Relaxed crystal structures

Co3ScO6 (C2/m), relaxed in r2SCAN:
{"group": "C2/m", "cell": {"a": 4.867, "b": 8.414, "c": 5.099, "beta": 108.6}, "sites": [["Sc", "2c", 0, 0, 0.5], ["Co", "2b", 0, 0.5, 0], ["Co", "4g", 0, 0.1685, 0], ["O", "4i", 0.2285, 0, 0.2058], ["O", "8j", 0.24, 0.3368, 0.2087]]}

YCo3O6 (Cmcm), relaxed in r2SCAN:
{"group": "Cmcm", "cell": {"a": 8.429, "b": 4.872, "c": 10.465}, "sites": [["Y", "4c", 0, 0.3333, 0.25], ["Co", "4a", 0, 0, 0], ["Co", "8e", 0.3318, 0, 0], ["O", "8f", 0, 0.6633, 0.0951], ["O", "16h", 0.335, 0.6685, 0.0962]]}

Sc2O2Te (C2/c), relaxed in r2SCAN:
{"group": "C2/c", "cell": {"a": 12.634, "b": 3.873, "c": 7.249, "beta": 106.51}, "sites": [["Sc", "8f", 0.328, 0.0029, 0.4134], ["O", "8f", 0.2575, 0.5064, 0.3787], ["Te", "4e", 0, 0.1797, 0.25]]}

Sc2O2Te (P21/m), relaxed in r2SCAN:
{"group": "P2_1/m", "cell": {"a": 6.389, "b": 3.867, "c": 7.195, "beta": 106.18}, "sites": [["Sc", "2e", 0.1545, 0.25, 0.4097], ["Sc", "2e", 0.1578, 0.25, 0.9188], ["O", "2e", 0.977, 0.25, 0.1221], ["O", "2e", 0.9862, 0.25, 0.6191], ["Te", "2e", 0.5404, 0.25, 0.76]]}

YCo3O6 (C2/c), relaxed in r2SCAN:
{"group": "C2/c", "cell": {"a": 4.878, "b": 8.453, "c": 10.538, "beta": 98.84}, "sites": [["Y", "4e", 0, 0.0834, 0.25], ["Co", "4d", 0.25, 0.25, 0.5], ["Co", "8f", 0.2523, 0.0841, 0], ["O", "8f", 0.1142, 0.2488, 0.0964], ["O", "8f", 0.1177, 0.5833, 0.0964], ["O", "8f", 0.1138, 0.9178, 0.0953]]}

YCo3O6 (Pnma), relaxed in r2SCAN:
{"group": "Pnma", "cell": {"a": 8.779, "b": 8.455, "c": 10.295}, "sites": [["Y", "8d", 0.7621, 0.5519, 0.6661], ["Co", "4c", 0.4135, 0.25, 0.0987], ["Co", "8d", 0.4156, 0.5872, 0.0966], ["Co", "4c", 0.4453, 0.25, 0.619], ["Co", "8d", 0.4454, 0.5845, 0.6093], ["O", "4c", 0.2003, 0.25, 0.1634], ["O", "8d", 0.1962, 0.5807, 0.1499], ["O", "4c", 0.1158, 0.25, 0.4668], ["O", "8d", 0.1124, 0.5869, 0.4776], ["O", "4c", 0.5467, 0.25, 0.7863], ["O", "8d", 0.5319, 0.5793, 0.786], ["O", "4c", 0.4109, 0.25, 0.4281], ["O", "8d", 0.4211, 0.584, 0.4299]]}

YCo3O6 (P21/c), relaxed in r2SCAN:
{"group": "P2_1/a", "cell": {"a": 10.443, "b": 10.296, "c": 8.481, "beta": 122.86}, "sites": [["Y", "4e", 0.7624, 0.6658, 0.5636], ["Y", "4e", 0.7623, 0.6655, 0.9538], ["Co", "4e", 0.4138, 0.0973, 0.361], ["Co", "4e", 0.4162, 0.0967, 0.693], ["Co", "4e", 0.4158, 0.0982, 0.0255], ["Co", "4e", 0.4396, 0.6147, 0.3764], ["Co", "4e", 0.4448, 0.6091, 0.7143], ["Co", "4e", 0.4501, 0.613, 0.0495], ["O", "4e", 0.1985, 0.1621, 0.2162], ["O", "4e", 0.1982, 0.1507, 0.5469], ["O", "4e", 0.1985, 0.151, 0.8833], ["O", "4e", 0.1164, 0.47, 0.1607], ["O", "4e", 0.1127, 0.4768, 0.4946], ["O", "4e", 0.1127, 0.4791, 0.8237], ["O", "4e", 0.5423, 0.7848, 0.443], ["O", "4e", 0.5316, 0.7858, 0.7718], ["O", "4e", 0.5211, 0.7913, 0.0995], ["O", "4e", 0.4137, 0.4276, 0.3593], ["O", "4e", 0.4211, 0.4293, 0.6965], ["O", "4e", 0.4188, 0.4313, 0.0285]]}
